Relaxed structures from a DFT study of Mg at the coincidence interface of Cu(111) with N-terminated WC-type TaN(0001)

They can include metastable forms and reference structures, such as a clean host or a free molecule. Learned potentials proposed many of the starting structures, and made any amorphous part.

A periodic cell (Cu83MgN36Ta27), relaxed in r2SCAN with the first 30 atoms held:
147
Lattice="7.5849 4.3791 0 -7.5849 4.3791 0 0 0 23.9352" pbc="T T T"
Ta 0.839 1.458 19.832
Ta -1.682 2.921 19.832
Ta 3.375 2.921 19.832
Ta -4.218 4.385 19.832
Ta 0.839 4.386 19.832
Ta 5.896 4.386 19.832
Ta -1.69 5.837 19.832
Ta 3.367 5.837 19.832
Ta 0.846 7.3 19.832
N -3.373 2.922 20.979
N 1.684 2.921 20.979
N -0.844 7.301 20.979
N -0.844 1.462 21.097
N -5.901 4.381 21.088
N -0.844 4.381 21.088
N 4.212 4.381 21.088
N -3.372 5.841 21.097
N 1.684 5.841 21.097
Cu 0.449 0.778 22.65
Cu -0.899 2.923 22.65
Cu 4.158 2.923 22.65
Cu -4.611 5.063 22.65
Cu 0.446 5.063 22.65
Cu 5.502 5.063 22.65
Cu -2.079 5.157 22.65
Cu 2.977 5.157 22.65
Cu 1.63 7.302 22.65
Cu -3.373 2.922 22.855
Cu 1.684 2.921 22.855
Cu -0.844 7.301 22.855
Cu -2.121 2.206 0.842
Cu 0.378 2.233 0.835
Cu 2.935 2.206 0.841
Cu -5.92 4.417 0.771
Cu -3.378 4.433 0.831
Cu -0.865 4.417 0.771
Cu 1.68 4.433 0.831
Cu 4.192 4.417 0.771
Cu 6.737 4.432 0.832
Cu -2.15 6.613 0.836
Cu 0.406 6.585 0.843
Cu 2.906 6.612 0.837
Cu -0.881 1.533 2.898
Cu 1.642 1.528 2.878
Cu -4.679 3.729 2.877
Cu -2.142 3.725 2.875
Cu 0.378 3.73 2.873
Cu 2.917 3.725 2.875
Cu 5.435 3.729 2.874
Cu -3.411 5.913 2.897
Cu -0.887 5.907 2.88
Cu 1.646 5.913 2.9
Cu 4.171 5.908 2.88
Cu 0.39 8.103 2.876
Cu 0.367 0.839 4.942
Cu -3.43 3.029 4.943
Cu -0.902 3.033 4.936
Cu 1.63 3.031 4.936
Cu 4.159 3.03 4.942
Cu -4.693 5.22 4.939
Cu -2.167 5.219 4.942
Cu 0.363 5.22 4.941
Cu 2.893 5.218 4.942
Cu 5.423 5.22 4.94
Cu -0.896 7.409 4.938
Cu 1.63 7.409 4.948
Cu -2.179 2.337 7.005
Cu 0.34 2.335 6.99
Cu 2.882 2.334 7.002
Cu -5.968 4.525 6.991
Cu -3.452 4.531 7.005
Cu -0.922 4.528 6.986
Cu 1.61 4.53 7.002
Cu 4.145 4.524 6.986
Cu 6.673 4.53 7.001
Cu -2.176 6.711 7
Cu 0.354 6.713 7.014
Cu 2.873 6.705 7.012
Cu 1.592 1.634 9.041
Cu 0.304 3.833 9.033
Cu 2.866 3.844 9.038
Cu 5.398 3.828 9.04
Cu -0.95 1.658 9.09
Cu -4.734 3.824 9.062
Cu -2.207 3.859 9.051
Cu -3.457 6.035 9.1
Cu -0.916 6.001 9.063
Cu 1.592 6.018 9.12
Cu 4.136 5.99 9.06
Cu 0.349 8.233 9.056
Cu -3.455 3.09 10.986
Cu 1.554 3.17 10.961
Cu -0.929 7.481 10.994
Cu 0.249 0.979 11.119
Cu -0.995 3.147 11.149
Cu 4.116 3.213 11.105
Cu 0.344 5.274 11.212
Cu 5.405 5.28 11.203
Cu -2.183 5.367 11.164
Cu 2.86 5.364 11.17
Cu 1.533 7.494 11.161
Mg -4.786 5.391 11.386
N -0.834 1.45 12.766
N 1.724 2.86 12.818
N -5.883 4.338 12.776
N -0.839 4.371 12.761
N 4.219 4.373 12.76
N -3.337 5.802 12.784
N 1.696 5.831 12.769
N -3.369 2.923 12.86
N -0.83 7.28 12.863
Ta 0.849 1.438 14.017
Ta -1.667 2.905 14.01
Ta 3.392 2.906 14.016
Ta 0.859 4.354 13.999
Ta 5.908 4.367 14.01
Ta -1.678 5.822 14.028
Ta 3.379 5.82 14.013
Ta 0.858 7.286 14.027
Ta -4.2 4.357 14.054
N -0.836 1.45 15.504
N -3.361 2.906 15.515
N 1.695 2.907 15.5
N -5.895 4.366 15.514
N -0.831 4.367 15.501
N 4.221 4.369 15.504
N -3.359 5.83 15.515
N 1.692 5.824 15.503
N -0.836 7.29 15.515
Ta 0.848 1.452 16.924
Ta -1.679 2.912 16.924
Ta 3.377 2.913 16.924
Ta -4.208 4.371 16.932
Ta 0.849 4.37 16.919
Ta 5.905 4.372 16.923
Ta -1.678 5.832 16.927
Ta 3.376 5.831 16.924
Ta 0.847 7.29 16.927
N -0.84 1.457 18.344
N -3.368 2.914 18.34
N 1.688 2.916 18.337
N -5.898 4.376 18.345
N -0.839 4.375 18.343
N 4.216 4.375 18.343
N -3.368 5.837 18.346
N 1.688 5.834 18.344
N -0.84 7.295 18.339

A periodic cell (Cu83MgN36Ta27), relaxed in r2SCAN with the first 30 atoms held:
147
Lattice="7.5849 4.3791 0 -7.5849 4.3791 0 0 0 23.9352" pbc="T T T"
Ta 0.839 1.458 19.832
Ta -1.682 2.921 19.832
Ta 3.375 2.921 19.832
Ta -4.218 4.385 19.832
Ta 0.839 4.386 19.832
Ta 5.896 4.386 19.832
Ta -1.69 5.837 19.832
Ta 3.367 5.837 19.832
Ta 0.846 7.3 19.832
N -3.373 2.922 20.979
N 1.684 2.921 20.979
N -0.844 7.301 20.979
N -0.844 1.462 21.097
N -5.901 4.381 21.088
N -0.844 4.381 21.088
N 4.212 4.381 21.088
N -3.372 5.841 21.097
N 1.684 5.841 21.097
Cu 0.449 0.778 22.65
Cu -0.899 2.923 22.65
Cu 4.158 2.923 22.65
Cu -4.611 5.063 22.65
Cu 0.446 5.063 22.65
Cu 5.502 5.063 22.65
Cu -2.079 5.157 22.65
Cu 2.977 5.157 22.65
Cu 1.63 7.302 22.65
Cu -3.373 2.922 22.855
Cu 1.684 2.921 22.855
Cu -0.844 7.301 22.855
Cu -2.103 2.167 0.836
Cu 0.398 2.193 0.836
Cu 2.954 2.167 0.835
Cu -5.902 4.377 0.772
Cu -3.358 4.394 0.837
Cu -0.846 4.378 0.772
Cu 1.699 4.394 0.836
Cu 4.212 4.378 0.772
Cu 6.756 4.394 0.837
Cu 0.426 6.546 0.836
Cu -2.131 6.573 0.837
Cu 2.926 6.573 0.837
Cu 1.681 1.449 2.876
Cu -0.844 1.458 2.897
Cu -2.103 3.647 2.878
Cu 2.955 3.647 2.875
Cu -4.639 3.65 2.879
Cu 0.417 3.652 2.876
Cu 5.475 3.651 2.88
Cu -3.374 5.837 2.897
Cu -0.848 5.83 2.879
Cu 1.684 5.835 2.897
Cu 4.21 5.83 2.879
Cu 0.426 8.024 2.878
Cu 0.422 0.725 4.94
Cu -3.37 2.914 4.948
Cu -0.841 2.917 4.941
Cu 1.686 2.914 4.937
Cu 4.215 2.917 4.94
Cu -4.636 5.105 4.941
Cu -2.113 5.107 4.941
Cu 0.42 5.105 4.94
Cu 2.95 5.104 4.941
Cu 5.483 5.109 4.941
Cu -0.842 7.294 4.95
Cu 1.687 7.289 4.941
Cu -2.091 2.19 7.015
Cu 0.423 2.181 7.003
Cu 2.958 2.186 7.002
Cu -5.897 4.36 6.975
Cu -3.379 4.382 7.014
Cu -0.854 4.384 6.975
Cu 1.684 4.378 7.001
Cu 4.23 4.384 6.975
Cu 6.748 4.384 7.013
Cu -2.115 6.563 7.015
Cu 0.431 6.556 7.013
Cu 2.95 6.552 7.016
Cu 1.703 1.403 9.017
Cu 0.373 3.66 9.018
Cu 2.993 3.684 9.016
Cu -0.82 1.466 9.136
Cu -4.655 3.623 9.056
Cu 5.475 3.65 9.054
Cu -2.111 3.677 9.055
Cu -3.385 5.847 9.136
Cu -0.839 5.827 9.054
Cu 1.689 5.814 9.136
Cu 4.249 5.826 9.056
Cu 0.432 8.029 9.053
Cu -3.368 2.917 10.982
Mg 1.69 2.915 10.999
Cu -0.839 7.296 10.982
Cu 0.424 0.716 11.194
Cu -0.933 2.921 11.193
Cu 4.227 2.921 11.195
Cu -4.589 5.022 11.194
Cu 0.417 5.111 11.194
Cu 5.514 5.068 11.185
Cu -2.086 5.152 11.184
Cu 3.005 5.185 11.193
Cu 1.64 7.287 11.184
N -5.898 4.392 12.746
N -0.836 4.377 12.746
N 4.204 4.38 12.745
N -0.835 1.469 12.752
N -3.383 5.847 12.752
N 1.684 5.831 12.752
N -3.372 2.923 12.859
N 1.685 2.923 12.923
N -0.844 7.302 12.86
Ta 0.84 1.457 14.029
Ta -1.683 2.922 14.013
Ta 3.376 2.923 14.028
Ta -4.215 4.384 14.014
Ta 0.839 4.385 14.029
Ta 5.896 4.387 14.01
Ta -1.69 5.835 14.009
Ta 3.369 5.839 14.014
Ta 0.849 7.301 14.009
N -0.844 1.461 15.505
N -3.372 2.922 15.507
N 1.685 2.922 15.528
N -5.901 4.38 15.504
N -0.844 4.383 15.504
N 4.214 4.381 15.504
N -3.371 5.841 15.505
N 1.684 5.842 15.505
N -0.843 7.301 15.505
Ta 0.842 1.461 16.928
Ta -1.687 2.922 16.923
Ta 3.371 2.922 16.929
Ta -4.214 4.381 16.923
Ta 0.841 4.382 16.929
Ta 5.899 4.381 16.922
Ta -1.686 5.842 16.922
Ta 3.371 5.842 16.923
Ta 0.841 7.301 16.922
N -0.845 1.462 18.345
N -3.372 2.921 18.337
N 1.684 2.922 18.341
N -5.9 4.38 18.343
N -0.845 4.382 18.344
N 4.214 4.382 18.344
N -3.372 5.84 18.345
N 1.685 5.842 18.345
N -0.844 7.301 18.337

A periodic cell (Cu83MgN36Ta27), relaxed in r2SCAN with the first 30 atoms held:
147
Lattice="7.5849 4.3791 0 -7.5849 4.3791 0 0 0 23.9352" pbc="T T T"
Ta 0.839 1.458 19.832
Ta -1.682 2.921 19.832
Ta 3.375 2.921 19.832
Ta -4.218 4.385 19.832
Ta 0.839 4.386 19.832
Ta 5.896 4.386 19.832
Ta -1.69 5.837 19.832
Ta 3.367 5.837 19.832
Ta 0.846 7.3 19.832
N -3.373 2.922 20.979
N 1.684 2.921 20.979
N -0.844 7.301 20.979
N -0.844 1.462 21.097
N -5.901 4.381 21.088
N -0.844 4.381 21.088
N 4.212 4.381 21.088
N -3.372 5.841 21.097
N 1.684 5.841 21.097
Cu 0.449 0.778 22.65
Cu -0.899 2.923 22.65
Cu 4.158 2.923 22.65
Cu -4.611 5.063 22.65
Cu 0.446 5.063 22.65
Cu 5.502 5.063 22.65
Cu -2.079 5.157 22.65
Cu 2.977 5.157 22.65
Cu 1.63 7.302 22.65
Cu -3.373 2.922 22.855
Cu 1.684 2.921 22.855
Cu -0.844 7.301 22.855
Cu -2.102 2.17 0.833
Cu 0.398 2.197 0.834
Cu 2.955 2.17 0.836
Cu -5.902 4.381 0.769
Cu -3.358 4.397 0.836
Cu -0.844 4.38 0.769
Cu 1.701 4.397 0.836
Cu 4.213 4.381 0.769
Cu 6.756 4.397 0.833
Cu 0.426 6.548 0.836
Cu -2.13 6.575 0.836
Cu 2.926 6.576 0.837
Cu -0.844 1.463 2.89
Cu 1.683 1.457 2.873
Cu -4.643 3.66 2.874
Cu -2.102 3.652 2.872
Cu 0.42 3.657 2.873
Cu 2.961 3.655 2.873
Cu 5.476 3.655 2.873
Cu -3.372 5.842 2.9
Cu -0.846 5.829 2.874
Cu 1.685 5.842 2.9
Cu 4.21 5.836 2.873
Cu 0.427 8.03 2.872
Cu 0.422 0.733 4.929
Cu -3.381 2.93 4.927
Cu -0.84 2.924 4.929
Cu 1.701 2.929 4.927
Cu 4.223 2.926 4.945
Cu -4.639 5.117 4.945
Cu -2.107 5.106 4.945
Cu 0.424 5.106 4.945
Cu 2.956 5.116 4.945
Cu 5.48 5.112 4.929
Cu -0.84 7.286 4.927
Cu 1.682 7.305 4.945
Cu -2.122 2.208 6.968
Cu 0.449 2.205 6.968
Cu 2.972 2.203 7.009
Cu -5.908 4.392 6.998
Cu -3.383 4.393 7.009
Cu -0.839 4.37 6.998
Cu 1.701 4.394 7.007
Cu 4.231 4.391 6.998
Cu 6.744 4.358 6.968
Cu -2.104 6.554 7.01
Cu 0.43 6.559 7.008
Cu 2.939 6.577 7.009
Cu 1.751 1.446 9.062
Mg -0.838 1.465 9.113
Cu -4.645 3.646 9.066
Cu 5.437 3.612 9.062
Cu -2.115 3.714 9.062
Cu 0.429 3.692 9.059
Cu 2.956 3.671 9.066
Cu -3.365 5.843 9.13
Cu -0.823 5.833 9.066
Cu 1.691 5.844 9.129
Cu 4.185 5.825 9.059
Cu 0.459 8.013 9.058
Cu -3.35 2.912 10.986
Cu 1.67 2.915 10.986
Cu -0.837 7.324 10.986
Cu 0.466 0.773 11.238
Cu -0.892 2.939 11.238
Cu 4.15 2.918 11.196
Cu -4.592 5.058 11.197
Cu 0.453 5.078 11.196
Cu 5.496 5.059 11.238
Cu -2.074 5.174 11.196
Cu 2.971 5.154 11.196
Cu 1.646 7.297 11.196
N -0.844 1.464 12.765
N -5.893 4.381 12.761
N -0.844 4.392 12.761
N 4.208 4.38 12.761
N -3.372 5.843 12.762
N 1.685 5.843 12.76
N -3.372 2.923 12.867
N 1.684 2.924 12.868
N -0.843 7.303 12.867
Ta 0.841 1.458 14.023
Ta -1.681 2.924 14.023
Ta 3.375 2.921 14.018
Ta -4.214 4.386 14.018
Ta 0.84 4.385 14.017
Ta 5.896 4.384 14.023
Ta -1.689 5.839 14.018
Ta 3.369 5.838 14.017
Ta 0.847 7.303 14.016
N -0.843 1.463 15.508
N -3.371 2.922 15.512
N 1.685 2.922 15.512
N -5.9 4.381 15.507
N -0.843 4.383 15.507
N 4.213 4.382 15.507
N -3.372 5.842 15.508
N 1.685 5.842 15.505
N -0.843 7.302 15.512
Ta 0.842 1.462 16.926
Ta -1.686 2.922 16.926
Ta 3.37 2.922 16.925
Ta -4.214 4.381 16.925
Ta 0.842 4.382 16.925
Ta 5.899 4.382 16.926
Ta -1.686 5.842 16.925
Ta 3.37 5.842 16.925
Ta 0.842 7.301 16.925
N -0.844 1.462 18.345
N -3.372 2.922 18.339
N 1.685 2.922 18.339
N -5.9 4.381 18.344
N -0.844 4.382 18.344
N 4.213 4.382 18.344
N -3.372 5.841 18.345
N 1.685 5.841 18.345
N -0.844 7.301 18.339

A periodic cell (Cu83MgN36Ta27), relaxed in r2SCAN with the first 30 atoms held:
147
Lattice="7.5849 4.3791 0 -7.5849 4.3791 0 0 0 23.9352" pbc="T T T"
Ta 0.839 1.458 19.832
Ta -1.682 2.921 19.832
Ta 3.375 2.921 19.832
Ta -4.218 4.385 19.832
Ta 0.839 4.386 19.832
Ta 5.896 4.386 19.832
Ta -1.69 5.837 19.832
Ta 3.367 5.837 19.832
Ta 0.846 7.3 19.832
N -3.373 2.922 20.979
N 1.684 2.921 20.979
N -0.844 7.301 20.979
N -0.844 1.462 21.097
N -5.901 4.381 21.088
N -0.844 4.381 21.088
N 4.212 4.381 21.088
N -3.372 5.841 21.097
N 1.684 5.841 21.097
Cu 0.449 0.778 22.65
Cu -0.899 2.923 22.65
Cu 4.158 2.923 22.65
Cu -4.611 5.063 22.65
Cu 0.446 5.063 22.65
Cu 5.502 5.063 22.65
Cu -2.079 5.157 22.65
Cu 2.977 5.157 22.65
Cu 1.63 7.302 22.65
Cu -3.373 2.922 22.855
Cu 1.684 2.921 22.855
Cu -0.844 7.301 22.855
Cu -2.102 2.17 0.834
Cu 0.396 2.196 0.834
Cu 2.952 2.171 0.834
Cu -5.903 4.38 0.771
Cu -3.359 4.399 0.836
Cu -0.846 4.381 0.769
Cu 1.699 4.398 0.833
Cu 4.212 4.382 0.771
Cu 6.755 4.396 0.836
Cu 0.425 6.548 0.834
Cu -2.132 6.577 0.837
Cu 2.927 6.577 0.838
Cu -0.846 1.462 2.895
Cu 1.678 1.455 2.873
Cu -4.641 3.658 2.881
Cu -2.105 3.654 2.873
Cu 0.416 3.658 2.868
Cu 2.954 3.655 2.873
Cu 5.473 3.658 2.881
Cu -3.381 5.847 2.896
Cu -0.851 5.836 2.873
Cu 1.684 5.843 2.896
Cu 4.214 5.839 2.875
Cu 0.425 8.025 2.874
Cu 0.418 0.718 4.927
Cu -3.368 2.927 4.948
Cu -0.844 2.926 4.929
Cu 1.684 2.924 4.928
Cu 4.207 2.93 4.946
Cu -4.644 5.117 4.946
Cu -2.123 5.121 4.927
Cu 0.418 5.115 4.929
Cu 2.961 5.122 4.929
Cu 5.482 5.117 4.948
Cu -0.845 7.296 4.947
Cu 1.686 7.298 4.949
Cu -2.086 2.203 7.021
Cu 0.417 2.16 6.966
Cu 2.94 2.207 7.019
Cu -5.903 4.376 6.993
Cu -3.388 4.402 7.008
Cu -0.872 4.403 6.952
Cu 1.709 4.406 6.967
Cu 4.222 4.395 6.993
Cu 6.741 4.377 7.011
Cu -2.126 6.576 7.008
Cu 0.43 6.559 7.02
Cu 2.957 6.575 7.016
Cu -0.867 1.426 9.133
Cu 1.719 1.42 9.069
Cu -4.658 3.653 9.066
Cu -2.157 3.681 9.057
Mg 0.393 3.655 9.059
Cu 2.993 3.682 9.069
Cu 5.459 3.652 9.065
Cu 4.228 5.831 9.065
Cu -3.375 5.851 9.128
Cu -0.856 5.876 9.054
Cu 1.706 5.883 9.14
Cu 0.429 8.057 9.064
Cu -3.381 2.911 10.994
Cu 1.749 2.898 11.012
Cu -0.832 7.313 10.993
Cu 0.453 0.8 11.19
Cu -0.919 2.912 11.228
Cu 4.194 2.912 11.199
Cu -4.585 5.059 11.199
Cu 0.454 5.083 11.24
Cu 2.968 5.147 11.193
Cu 5.502 5.062 11.2
Cu -2.061 5.151 11.178
Cu 1.636 7.314 11.202
N -0.842 1.462 12.765
N -5.901 4.384 12.753
N -0.84 4.381 12.757
N 4.215 4.383 12.753
N -3.37 5.839 12.757
N 1.689 5.843 12.769
N -3.367 2.921 12.87
N 1.68 2.925 12.88
N -0.843 7.302 12.87
Ta 0.84 1.457 14.019
Ta -1.681 2.922 14.022
Ta 3.377 2.922 14.016
Ta -4.215 4.385 14.015
Ta 0.841 4.386 14.027
Ta 5.898 4.385 14.018
Ta -1.687 5.837 14.017
Ta 3.37 5.837 14.017
Ta 0.849 7.301 14.017
N -0.843 1.461 15.508
N -3.371 2.922 15.511
N 1.685 2.922 15.514
N -5.899 4.381 15.505
N -0.843 4.382 15.507
N 4.214 4.381 15.505
N -3.371 5.841 15.504
N 1.686 5.842 15.509
N -0.843 7.301 15.511
Ta 0.843 1.462 16.926
Ta -1.686 2.922 16.926
Ta 3.37 2.921 16.925
Ta -4.214 4.381 16.924
Ta 0.843 4.381 16.927
Ta 5.899 4.381 16.925
Ta -1.686 5.841 16.925
Ta 3.371 5.841 16.925
Ta 0.842 7.301 16.925
N -0.843 1.462 18.345
N -3.372 2.922 18.338
N 1.685 2.921 18.339
N -5.9 4.381 18.343
N -0.844 4.382 18.344
N 4.213 4.381 18.343
N -3.372 5.841 18.344
N 1.685 5.841 18.345
N -0.844 7.301 18.338

A slab (Cu84MgN36Ta27), relaxed in r2SCAN with the first 30 atoms held:
148
Lattice="7.5849 4.3791 0 -7.5849 4.3791 0 0 0 35.15" pbc="T T F"
Ta 0.838 1.462 13.418
Ta -1.683 2.925 13.418
Ta 3.374 2.925 13.418
Ta -4.218 4.389 13.418
Ta 0.839 4.39 13.418
Ta 5.895 4.39 13.418
Ta -1.69 5.841 13.418
Ta 3.366 5.841 13.418
Ta 0.846 7.304 13.418
N -3.373 2.926 14.565
N 1.684 2.925 14.565
N -0.845 7.305 14.565
N -0.845 1.466 14.683
N -5.901 4.385 14.675
N -0.845 4.385 14.675
N 4.212 4.385 14.675
N -3.373 5.845 14.683
N 1.684 5.845 14.683
Cu 0.448 0.782 16.236
Cu -0.899 2.927 16.236
Cu 4.157 2.927 16.236
Cu -4.612 5.067 16.236
Cu 0.445 5.067 16.236
Cu 5.502 5.067 16.236
Cu -2.08 5.161 16.236
Cu 2.977 5.161 16.236
Cu 1.629 7.306 16.236
Cu -3.373 2.926 16.441
Cu 1.684 2.925 16.441
Cu -0.845 7.305 16.441
Mg -0.001 0.005 5.236
N -0.812 1.41 6.415
N -5.965 4.384 6.415
N -0.812 7.359 6.415
N -3.36 2.942 6.483
N 1.676 2.909 6.493
N -0.866 4.382 6.483
N 4.23 4.384 6.492
N -3.359 5.82 6.485
N 1.675 5.859 6.491
Ta -1.666 2.889 7.519
Ta 3.371 2.923 7.531
Ta -4.261 4.385 7.521
Ta 0.839 4.386 7.53
Ta 3.369 5.847 7.53
Ta -1.665 5.884 7.521
Ta 0.86 1.498 7.617
Ta 5.86 4.385 7.618
Ta 0.86 7.272 7.618
N -0.849 1.473 9.09
N -3.373 2.926 9.097
N 1.684 2.926 9.116
N -5.893 4.386 9.091
N -0.845 4.386 9.096
N 4.211 4.385 9.116
N -3.373 5.846 9.097
N 1.684 5.845 9.116
N -0.849 7.298 9.091
Ta 0.841 1.467 10.516
Ta -1.69 2.929 10.499
Ta 3.37 2.924 10.511
Ta -4.211 4.385 10.5
Ta 0.839 4.385 10.51
Ta 5.897 4.385 10.516
Ta -1.69 5.842 10.5
Ta 3.37 5.847 10.51
Ta 0.841 7.304 10.516
N -0.847 1.469 11.931
N -3.373 2.926 11.921
N 1.684 2.927 11.926
N -5.898 4.385 11.93
N -0.845 4.385 11.927
N 4.211 4.385 11.931
N -3.373 5.844 11.928
N 1.684 5.844 11.931
N -0.846 7.302 11.925
Cu -5.902 4.384 18.298
Cu -0.846 4.384 18.298
Cu 4.211 4.384 18.298
Cu -2.103 2.174 18.366
Cu 0.398 2.2 18.365
Cu 2.953 2.174 18.366
Cu -3.359 4.401 18.365
Cu 1.698 4.401 18.365
Cu 6.755 4.401 18.366
Cu -2.131 6.579 18.365
Cu 0.425 6.554 18.366
Cu 2.926 6.579 18.365
Cu -0.846 1.465 20.435
Cu 1.68 1.457 20.411
Cu -4.642 3.66 20.411
Cu -2.103 3.655 20.411
Cu 0.414 3.66 20.411
Cu 2.954 3.655 20.411
Cu 5.471 3.659 20.411
Cu -3.374 5.844 20.435
Cu -0.849 5.836 20.411
Cu 1.682 5.844 20.435
Cu 4.208 5.836 20.411
Cu 0.426 8.035 20.411
Cu 0.42 0.734 22.487
Cu -3.373 2.924 22.474
Cu -0.844 2.927 22.486
Cu 1.684 2.924 22.474
Cu 4.212 2.927 22.486
Cu -4.639 5.113 22.487
Cu -2.108 5.113 22.487
Cu 0.418 5.114 22.486
Cu 2.949 5.113 22.487
Cu 5.474 5.113 22.487
Cu -0.844 7.304 22.474
Cu 1.684 7.306 22.486
Cu -2.109 2.195 24.549
Cu 0.421 2.196 24.549
Cu 2.948 2.195 24.549
Cu -3.373 4.383 24.549
Cu 1.684 4.383 24.549
Cu 6.741 4.383 24.549
Cu -2.107 6.575 24.549
Cu 0.419 6.574 24.549
Cu 2.949 6.575 24.549
Cu -5.901 4.384 24.551
Cu -0.845 4.384 24.551
Cu 4.212 4.384 24.551
Cu -0.842 1.466 26.608
Cu 1.686 1.466 26.609
Cu -4.635 3.655 26.609
Cu -2.107 3.655 26.609
Cu 0.422 3.655 26.609
Cu 2.95 3.655 26.609
Cu 5.478 3.655 26.609
Cu -3.371 5.845 26.608
Cu -0.843 5.845 26.609
Cu 1.686 5.845 26.608
Cu 4.214 5.845 26.609
Cu 0.422 8.034 26.609
Cu 0.421 0.735 28.65
Cu -3.372 2.925 28.65
Cu -0.844 2.925 28.651
Cu 1.685 2.925 28.65
Cu 4.213 2.925 28.651
Cu -4.636 5.114 28.65
Cu -2.108 5.114 28.65
Cu 0.42 5.114 28.65
Cu 2.949 5.114 28.65
Cu 5.477 5.114 28.65
Cu -0.843 7.304 28.65
Cu 1.685 7.304 28.651

A slab (Cu83MgN36Ta27), relaxed in r2SCAN with the first 30 atoms held:
147
Lattice="7.5849 4.3791 0 -7.5849 4.3791 0 0 0 35.15" pbc="T T F"
Ta 0.838 1.462 13.418
Ta -1.683 2.925 13.418
Ta 3.374 2.925 13.418
Ta -4.218 4.389 13.418
Ta 0.839 4.39 13.418
Ta 5.895 4.39 13.418
Ta -1.69 5.841 13.418
Ta 3.366 5.841 13.418
Ta 0.846 7.304 13.418
N -3.373 2.926 14.565
N 1.684 2.925 14.565
N -0.845 7.305 14.565
N -0.845 1.466 14.683
N -5.901 4.385 14.675
N -0.845 4.385 14.675
N 4.212 4.385 14.675
N -3.373 5.845 14.683
N 1.684 5.845 14.683
Cu 0.448 0.782 16.236
Cu -0.899 2.927 16.236
Cu 4.157 2.927 16.236
Cu -4.612 5.067 16.236
Cu 0.445 5.067 16.236
Cu 5.502 5.067 16.236
Cu -2.08 5.161 16.236
Cu 2.977 5.161 16.236
Cu 1.629 7.306 16.236
Cu -3.373 2.926 16.441
Cu 1.684 2.925 16.441
Cu -0.845 7.305 16.441
N -0.844 1.464 6.495
N -3.372 2.924 6.496
N 1.685 2.924 6.496
N -5.9 4.383 6.495
N -0.844 4.383 6.495
N 4.213 4.383 6.495
N -3.372 5.843 6.495
N 1.685 5.843 6.495
N -0.844 7.303 6.496
Ta 0.84 1.467 7.539
Ta -1.688 2.926 7.539
Ta 3.368 2.926 7.539
Ta -4.216 4.386 7.539
Ta 0.84 4.386 7.539
Ta 5.897 4.386 7.539
Ta -1.688 5.846 7.539
Ta 3.368 5.846 7.539
Ta 0.84 7.306 7.539
N -0.845 1.466 9.103
N -3.373 2.926 9.104
N 1.683 2.926 9.104
N -5.902 4.386 9.103
N -0.845 4.386 9.103
N 4.211 4.386 9.103
N -3.373 5.845 9.103
N 1.683 5.845 9.103
N -0.845 7.305 9.104
Ta 0.841 1.466 10.509
Ta -1.688 2.925 10.509
Ta 3.369 2.925 10.509
Ta -4.216 4.385 10.509
Ta 0.841 4.385 10.509
Ta 5.897 4.385 10.509
Ta -1.687 5.845 10.509
Ta 3.369 5.845 10.509
Ta 0.84 7.305 10.509
N -0.845 1.466 11.931
N -3.373 2.925 11.925
N 1.684 2.925 11.925
N -5.901 4.385 11.93
N -0.845 4.385 11.931
N 4.212 4.385 11.93
N -3.373 5.845 11.931
N 1.684 5.845 11.931
N -0.845 7.305 11.925
Cu -5.902 4.385 18.299
Cu -0.845 4.385 18.298
Cu 4.211 4.385 18.298
Cu -2.103 2.175 18.366
Cu 0.399 2.2 18.366
Cu 2.953 2.175 18.367
Cu -3.359 4.401 18.366
Cu 1.698 4.402 18.365
Cu 6.754 4.401 18.366
Cu -2.131 6.579 18.366
Cu 0.425 6.554 18.366
Cu 2.926 6.58 18.366
Cu -0.845 1.465 20.434
Cu 1.681 1.458 20.414
Cu -4.643 3.662 20.414
Cu -2.103 3.656 20.412
Cu 0.415 3.66 20.41
Cu 2.953 3.657 20.412
Cu 5.469 3.66 20.41
Cu -3.376 5.844 20.437
Cu -0.85 5.836 20.41
Cu 1.682 5.846 20.434
Cu 4.207 5.838 20.41
Cu 0.425 8.035 20.411
Cu 0.422 0.735 22.488
Cu -3.373 2.928 22.476
Cu -0.842 2.927 22.484
Cu 1.686 2.925 22.476
Cu 4.21 2.927 22.488
Cu -4.639 5.115 22.497
Cu -2.111 5.114 22.488
Cu 0.417 5.115 22.482
Cu 2.948 5.118 22.485
Cu 5.474 5.115 22.482
Cu -0.847 7.304 22.471
Cu 1.684 7.31 22.488
Cu -2.111 2.196 24.542
Cu 0.422 2.195 24.549
Cu -0.847 4.385 24.544
Cu 1.682 4.384 24.542
Cu 4.209 4.385 24.544
Cu 6.739 4.384 24.542
Cu -2.112 6.574 24.55
Cu 0.417 6.576 24.542
Cu 2.947 6.58 24.55
Cu 2.945 2.194 24.562
Cu -5.901 4.387 24.564
Cu -3.377 4.385 24.562
Cu -0.847 1.472 26.597
Cu 1.694 1.462 26.642
Cu -4.636 3.668 26.642
Cu -2.111 3.659 26.605
Cu 0.416 3.658 26.598
Cu 2.949 3.653 26.605
Cu 5.483 3.658 26.599
Cu -3.38 5.842 26.64
Cu 1.687 5.842 26.597
Cu 4.211 5.842 26.598
Cu -0.84 5.851 26.599
Cu 0.424 8.038 26.606
Cu 0.373 0.734 28.642
Cu -3.346 2.888 28.642
Cu 1.664 2.969 28.642
Cu 4.233 2.969 28.642
Cu -2.062 5.114 28.642
Cu 0.42 5.116 28.648
Cu 5.476 5.117 28.648
Cu 1.657 7.268 28.642
Cu -0.841 2.926 28.651
Cu 2.948 5.12 28.65
Cu -0.848 7.304 28.652
Mg -4.637 5.117 29.192
